Relaxed structures from a DFT study of an O vacancy near the interface of orthorhombic Hf0.5Zr0.5O2(100) on amorphous SiO2

They can include metastable forms and reference structures, such as a clean host or a free molecule. Learned potentials proposed many of the starting structures, and made any amorphous part.

A reaction's end (H2Hf25O173Si37Zr25), relaxed in r2SCAN:
262
Lattice="11.3069 0 0 0.0483 11.343 0 0 0 25.8547" pbc="T T T"
O 9.679 8.015 0.021
O 11.189 10.286 0.037
O 2.868 6.024 0.133
O 6.724 1.094 0.152
O 4.937 7.664 0.216
O 9.3 1.909 0.28
O 0.339 6.8 0.31
O 7.26 8.854 0.259
O 4.857 4.126 0.402
O 2.45 10.944 0.367
Zr 2.423 1.865 0.934
Zr 9.109 4.147 0.95
Hf 1.09 4.989 0.925
Hf 3.559 9.321 1.051
Zr 11.297 8.623 1.196
Zr 4.638 5.858 1.283
Zr 6.834 10.717 1.259
Hf 10.464 0.633 1.429
Hf 5.907 2.8 1.363
Hf 8.228 7.419 1.41
O 8.797 10.761 1.732
O 4.25 1.607 1.763
O 10.918 3.708 1.815
O 6.59 6.211 1.851
O 1.869 8.464 1.871
O 0.942 1.111 2.449
O 7.691 3.341 2.431
O 2.031 3.436 2.421
O 5.322 10.105 2.388
O 8.896 5.632 2.584
O 9.915 7.947 2.566
O 6.485 1.045 2.739
O 3.209 5.609 2.655
O 4.166 7.938 2.651
O 11.038 10.26 2.685
O 0.704 6.149 2.927
O 5.29 4.045 3.004
O 7.488 8.695 2.968
O 3.014 10.74 3.022
O 9.79 1.642 3.103
Zr 4.598 0.53 3.613
Zr 0.268 2.877 3.609
Zr 2.428 7.353 3.617
Zr 7.062 5.138 3.653
Zr 9.274 9.72 3.725
Hf 7.952 1.838 4.018
Hf 3.432 4.104 4.016
Hf 10.315 6.323 4.015
Hf 5.652 8.615 3.957
Hf 1.261 10.909 3.978
O 3.495 2.012 4.443
O 10.337 4.261 4.508
O 5.824 6.555 4.463
O 1.245 8.818 4.49
O 8.096 11.126 4.518
O 0.514 1.309 5.027
O 5.073 10.363 5.023
O 7.301 3.582 5.063
O 2.76 5.84 5.123
O 9.578 8.117 5.059
O 1.684 3.582 5.228
O 8.477 5.853 5.22
O 6.187 1.322 5.331
O 3.947 8.109 5.258
O 10.722 10.409 5.272
O 4.689 4.275 5.713
O 0.193 6.544 5.716
O 6.968 8.834 5.67
O 2.483 11.107 5.711
O 9.173 2.039 5.757
Zr 2.316 1.829 6.286
Zr 9.117 4.108 6.302
Zr 4.583 6.373 6.284
Zr 0.084 8.657 6.274
Zr 6.863 10.916 6.288
Hf 10.376 0.66 6.612
Hf 8.132 7.453 6.592
Hf 3.661 9.707 6.611
Hf 5.87 2.906 6.663
Hf 1.376 5.161 6.662
O 6.44 6.252 7.104
O 1.939 8.583 7.125
O 4.149 1.762 7.178
O 10.961 4 7.164
O 8.693 10.857 7.167
O 0.838 1.156 7.6
O 9.903 7.981 7.644
O 7.637 3.461 7.726
O 3.159 5.683 7.701
O 5.414 10.263 7.655
O 8.79 5.718 7.849
O 11.05 10.245 7.83
O 2.006 3.42 7.941
O 4.292 8.009 7.863
O 6.545 1.187 7.977
O 0.764 6.294 8.345
O 7.523 8.591 8.325
O 9.779 1.778 8.427
O 5.249 3.977 8.425
O 3.075 10.843 8.376
Zr 6.952 5.251 8.921
Zr 2.52 7.467 8.886
Zr 9.228 9.77 8.891
Zr 4.763 0.673 8.965
Zr 0.19 2.917 8.962
Hf 1.231 10.859 9.149
Hf 10.221 6.455 9.186
Hf 5.712 8.739 9.292
Hf 7.945 1.963 9.357
Hf 3.433 4.076 9.356
O 1.218 8.801 9.65
O 5.704 6.642 9.683
O 10.315 4.388 9.824
O 3.543 2.001 9.992
O 8.291 11.31 9.967
O 0.65 1.246 10.117
O 9.617 8.19 10.237
O 2.737 5.864 10.267
O 5.179 10.499 10.253
O 7.314 3.74 10.424
O 8.424 6.013 10.417
O 10.724 10.42 10.369
O 6.199 1.493 10.63
O 1.616 3.583 10.638
O 3.902 8.247 10.553
O 7.038 8.982 10.942
O 11.325 6.583 11.023
O 4.669 4.335 11.057
O 2.273 10.864 11.138
O 9.178 2.243 11.155
Zr 2.204 1.581 11.526
Zr 9.058 4.318 11.516
Zr 4.464 6.447 11.459
Zr 0.152 8.706 11.451
Hf 10.019 0.452 11.68
Zr 6.763 10.996 11.683
Hf 8.252 7.597 11.846
Hf 1.251 5.311 11.865
Hf 5.92 3.083 12.112
O 6.396 6.428 12.161
O 1.843 8.259 12.305
Hf 3.361 9.544 12.35
O 10.893 4.03 12.52
O 0.296 1.518 12.619
O 8.491 11.14 12.596
O 3.023 5.856 12.854
O 9.911 8.22 12.884
O 3.495 1.014 12.985
O 8.789 5.848 13.028
O 11 10.368 12.957
O 6.112 1.302 13.137
O 5.192 10.417 13.101
O 7.457 3.851 13.238
O 4.625 7.799 13.195
O 1.935 3.306 13.281
Si 0.319 2.913 13.414
O 7.305 8.338 13.536
O 4.567 3.46 13.593
Si 6.117 7.294 13.578
Si 4.827 0.535 13.792
O 0.812 5.885 13.793
Si 10.349 9.316 14.022
Si 7.803 5.192 14.167
O 2.705 9.896 14.214
Si 2.288 6.162 14.348
Si 3.198 3.547 14.405
O 6.481 6.074 14.623
O 0.305 8.748 14.839
O 11.106 2.726 14.878
O 9.193 9.618 15.11
O 2.915 4.926 15.192
O 2.535 7.479 15.229
Si 1.869 8.965 15.223
O 4.809 0.687 15.417
O 2.933 2.397 15.517
O 8.638 4.985 15.532
O 0.352 0.277 15.951
Si 11.089 1.765 16.174
Si 4.18 1.85 16.388
O 9.475 7.347 16.445
O 9.519 1.611 16.534
O 5.18 3.134 16.579
Si 9.172 8.941 16.596
Si 9.4 5.765 16.746
O 1.749 9.574 16.747
O 10.8 4.992 17.014
Si 0.482 10.505 17.156
O 0.543 2.613 17.331
O 7.727 9.134 17.355
O 10.396 9.674 17.384
O 7.608 3.108 17.479
Si 6.121 3.579 17.823
O 3.747 1.387 17.887
Si 8.954 2.332 17.886
Si 10.892 3.722 18.065
O 6.146 5.169 18.191
O 8.701 5.546 18.19
O 0.611 0.058 18.503
O 8.53 1.103 18.844
Si 7.054 8.918 18.842
O 5.615 2.736 19.108
Si 7.38 5.829 19.057
O 5.438 8.949 19.141
O 7.41 7.414 19.301
Si 4.315 1.811 19.365
O 0.283 4.198 19.436
O 1.092 6.755 19.645
O 7.675 10.08 19.768
O 0.801 9.342 19.879
Si 8.539 0.036 20.038
Si 0.319 10.859 19.991
O 4.773 0.486 20.143
O 10.069 10.871 20.337
O 3.332 2.593 20.401
Si 0.954 5.308 20.371
O 3.128 8.343 20.36
O 7.458 5.076 20.483
Si 1.542 8.075 20.48
Si 4.697 8.63 20.57
O 2.448 4.949 20.833
O 0.991 0.392 21.124
O 4.979 4.484 21.14
O 8.011 0.813 21.324
O 5.344 7.362 21.345
Si 3.511 3.893 21.386
Si 4.678 0.057 21.708
H 10.003 3.211 21.672
Si 6.489 4.589 21.687
O 0.082 5.473 21.728
O 4.933 9.812 21.654
H 10.157 2.499 21.813
O 0.972 7.919 21.996
O 7.012 3.155 22.181
O 3.262 0.391 22.349
Si 7.193 1.583 22.44
Si 1.694 0.63 22.546
O 5.769 0.843 22.601
Si 0.403 6.633 22.819
O 6.456 5.663 22.908
Si 5.496 6.975 22.914
O 3.361 3.686 22.996
O 1.403 2.12 23.116
O 4.072 6.719 23.62
O 10.372 6.824 23.694
O 1.226 10.918 23.673
O 8.084 1.454 23.787
O 1.598 6.264 23.826
O 6.213 8.175 23.76
Si 2.5 2.858 24.102
Si 2.815 6.975 24.645
O 3.308 1.751 24.941
O 2.655 8.501 25.153
Si 5.888 8.68 25.246
Si 7.919 1.94 25.289
Si 10.18 6.473 25.278
Si 1.139 11.114 25.259
O 1.857 3.603 25.45
O 10.677 4.822 25.511
O 5.214 10.111 25.605
O 7.427 3.44 25.652
O 0.59 1.243 25.771
O 8.634 5.925 25.821

A reaction's end (H2Hf25O173Si37Zr25), relaxed in r2SCAN:
262
Lattice="11.3069 0 0 0.0483 11.343 0 0 0 25.8547" pbc="T T T"
O 11.184 10.256 0.013
O 6.731 1.054 0.148
O 2.907 5.989 0.131
O 4.976 7.641 0.223
O 7.294 8.839 0.244
O 9.309 1.853 0.253
O 0.388 6.768 0.259
O 2.447 10.886 0.338
O 4.903 4.114 0.376
Zr 9.128 4.099 0.923
Zr 2.415 1.821 0.966
Hf 1.121 4.98 0.975
Hf 3.561 9.26 1.008
Zr 11.296 8.581 1.156
Hf 5.914 2.765 1.338
Zr 4.651 5.823 1.293
Zr 6.828 10.683 1.271
Hf 10.46 0.593 1.43
Hf 8.246 7.369 1.354
O 8.794 10.729 1.732
O 4.253 1.593 1.776
O 10.925 3.671 1.821
O 6.613 6.177 1.826
O 1.867 8.428 1.842
O 7.681 3.307 2.408
O 5.305 10.069 2.389
O 0.925 1.072 2.461
O 2.022 3.38 2.463
O 9.905 7.913 2.518
O 3.16 5.563 2.621
O 8.904 5.589 2.558
O 4.16 7.889 2.637
O 6.478 1.008 2.737
O 11.035 10.214 2.669
O 0.684 6.128 2.909
O 7.481 8.654 2.942
O 5.274 4.044 2.978
O 2.998 10.729 3.025
O 9.775 1.608 3.096
Zr 4.585 0.498 3.615
Zr 0.248 2.84 3.62
Zr 7.061 5.107 3.631
Zr 2.421 7.325 3.605
Zr 9.258 9.684 3.701
Hf 5.648 8.58 3.944
Hf 7.939 1.802 4.012
Hf 3.419 4.07 4.01
Hf 10.294 6.293 4.001
Hf 1.245 10.873 3.977
O 5.811 6.519 4.443
O 3.494 1.983 4.459
O 10.323 4.235 4.507
O 1.234 8.781 4.478
O 8.082 11.087 4.513
O 0.495 1.272 5.036
O 7.283 3.549 5.045
O 9.563 8.079 5.033
O 5.056 10.327 5.023
O 2.744 5.807 5.103
O 1.669 3.548 5.236
O 8.458 5.822 5.205
O 3.933 8.076 5.247
O 6.175 1.287 5.336
O 10.702 10.373 5.265
O 9.158 2.008 5.75
O 4.674 4.247 5.71
O 0.176 6.513 5.705
O 6.953 8.801 5.658
O 2.461 11.075 5.715
Zr 2.294 1.795 6.291
Zr 9.091 4.076 6.295
Zr 4.56 6.34 6.275
Zr 0.063 8.623 6.265
Zr 6.838 10.88 6.286
Hf 10.355 0.625 6.611
Hf 8.11 7.419 6.582
Hf 3.639 9.672 6.609
Hf 5.842 2.872 6.663
Hf 1.351 5.129 6.655
O 6.416 6.227 7.096
O 1.915 8.547 7.117
O 4.121 1.734 7.188
O 10.934 3.971 7.162
O 8.666 10.832 7.164
O 0.811 1.128 7.615
O 9.874 7.953 7.631
O 7.604 3.431 7.717
O 3.129 5.656 7.689
O 5.387 10.232 7.66
O 8.766 5.686 7.836
O 11.023 10.215 7.829
O 4.264 7.978 7.861
O 6.505 1.159 7.991
O 1.973 3.393 7.95
O 0.734 6.266 8.339
O 7.494 8.56 8.318
O 9.743 1.754 8.421
O 5.215 3.95 8.426
O 3.042 10.81 8.377
Zr 6.92 5.224 8.915
Zr 2.488 7.432 8.883
Zr 9.195 9.745 8.888
Zr 4.719 0.643 8.978
Zr 0.153 2.888 8.961
Hf 10.191 6.429 9.178
Hf 1.196 10.836 9.156
Hf 5.683 8.709 9.292
Hf 7.909 1.931 9.358
Hf 3.404 4.041 9.362
O 1.19 8.774 9.647
O 5.67 6.612 9.684
O 10.289 4.365 9.823
O 3.491 1.969 9.999
O 8.251 11.28 9.961
O 0.582 1.218 10.142
O 9.587 8.162 10.23
O 2.701 5.827 10.267
O 5.129 10.466 10.267
O 7.274 3.711 10.42
O 8.385 5.991 10.394
O 10.686 10.388 10.367
O 3.871 8.21 10.55
O 6.163 1.465 10.658
O 1.571 3.55 10.652
O 7.004 8.963 10.937
O 11.285 6.554 11.024
O 9.146 2.218 11.142
O 4.636 4.302 11.065
O 2.229 10.85 11.132
Zr 2.135 1.575 11.545
Zr 9.019 4.293 11.495
Zr 4.428 6.41 11.467
Zr 0.118 8.677 11.451
Hf 9.992 0.434 11.676
Zr 6.723 10.972 11.7
Hf 8.22 7.576 11.834
Hf 1.196 5.271 11.88
Hf 5.881 3.058 12.14
O 6.367 6.394 12.161
O 1.814 8.237 12.292
Hf 3.335 9.523 12.305
O 10.82 4.004 12.556
O 8.455 11.134 12.595
O 0.226 1.504 12.671
O 2.972 5.825 12.857
O 9.864 8.218 12.891
O 10.975 10.352 12.946
O 3.445 1.008 12.974
O 8.766 5.835 12.983
O 5.141 10.4 13.103
O 6.056 1.284 13.179
O 7.438 3.829 13.248
O 4.6 7.754 13.203
O 1.834 3.305 13.307
Si 0.219 2.892 13.485
O 7.274 8.319 13.526
O 4.489 3.443 13.59
Si 6.098 7.26 13.579
Si 4.756 0.511 13.804
O 0.759 5.886 13.793
Si 10.315 9.318 14.022
Si 7.822 5.178 14.152
O 2.674 9.886 14.165
Si 2.238 6.151 14.348
Si 3.119 3.53 14.404
O 6.503 6.05 14.63
O 0.274 8.747 14.834
O 10.946 2.723 14.945
O 9.191 9.673 15.131
O 2.845 4.907 15.203
O 2.5 7.475 15.215
Si 1.845 8.966 15.186
O 4.684 0.652 15.432
O 2.788 2.344 15.464
O 8.747 5.003 15.463
O 0.341 0.418 16.057
Si 11.102 1.91 16.346
Si 4.012 1.817 16.374
O 4.967 3.141 16.502
O 9.447 7.414 16.454
Si 9.195 9.013 16.629
Si 9.473 5.816 16.677
O 1.763 9.625 16.686
O 10.974 5.247 16.921
O 9.655 1.744 17.015
Si 0.536 10.566 17.168
O 0.699 2.834 17.315
O 7.4 2.881 17.258
O 7.779 9.223 17.43
O 10.445 9.738 17.399
Si 5.989 3.521 17.689
O 3.577 1.423 17.893
O 6.144 5.094 18.038
Si 8.477 2.009 18.075
Si 0.165 4.177 18.058
O 8.716 5.463 18.055
O 0.823 0.025 18.538
O 7.885 0.586 18.598
Si 7.38 5.74 18.894
Si 7.117 8.886 18.896
O 5.492 2.755 19.02
H 10.384 3.855 18.963
O 1.349 4.741 18.987
O 7.262 7.311 19.118
H 8.897 2.716 19.282
O 5.539 9.165 19.256
Si 4.17 1.888 19.354
O 1.648 7.185 19.73
O 7.972 9.726 19.997
Si 0.301 11.06 20.018
Si 8.456 11.265 19.988
O 9.998 0.032 20.079
O 4.621 0.577 20.159
O 0.567 9.501 20.24
O 7.512 5.043 20.337
Si 1.539 5.671 20.274
O 3.256 2.742 20.416
O 3.178 9.085 20.627
Si 1.684 8.463 20.715
Si 4.798 8.968 20.708
O 2.912 5.271 21.003
O 0.975 0.6 21.145
O 7.85 0.767 21.23
O 5.217 4.196 21.271
O 5.225 7.552 21.374
Si 3.662 3.936 21.48
O 0.395 5.633 21.451
Si 6.711 4.593 21.66
Si 4.704 0.276 21.754
O 5.282 10.098 21.777
O 7.459 3.272 22.209
O 1.168 8.013 22.188
O 3.26 0.422 22.409
Si 7.263 1.684 22.396
O 5.696 1.297 22.527
Si 1.692 0.715 22.576
O 6.594 5.792 22.747
Si 0.553 6.609 22.76
Si 5.536 7.018 22.875
O 3.412 3.695 23.067
O 1.416 2.183 23.195
O 4.179 6.625 23.646
O 10.481 6.666 23.607
O 1.197 10.957 23.649
O 8.078 1.348 23.761
O 1.694 6.141 23.793
O 6.24 8.196 23.754
Si 2.549 2.871 24.168
Si 2.882 6.897 24.619
O 3.334 1.73 24.984
O 2.712 8.434 25.101
Si 10.239 6.404 25.216
Si 5.913 8.664 25.246
Si 1.131 11.096 25.244
Si 7.929 1.877 25.259
O 1.907 3.579 25.533
O 10.722 4.77 25.523
O 7.45 3.386 25.608
O 5.23 10.089 25.611
O 0.595 1.216 25.788
O 8.672 5.87 25.772
O 9.715 7.949 25.793
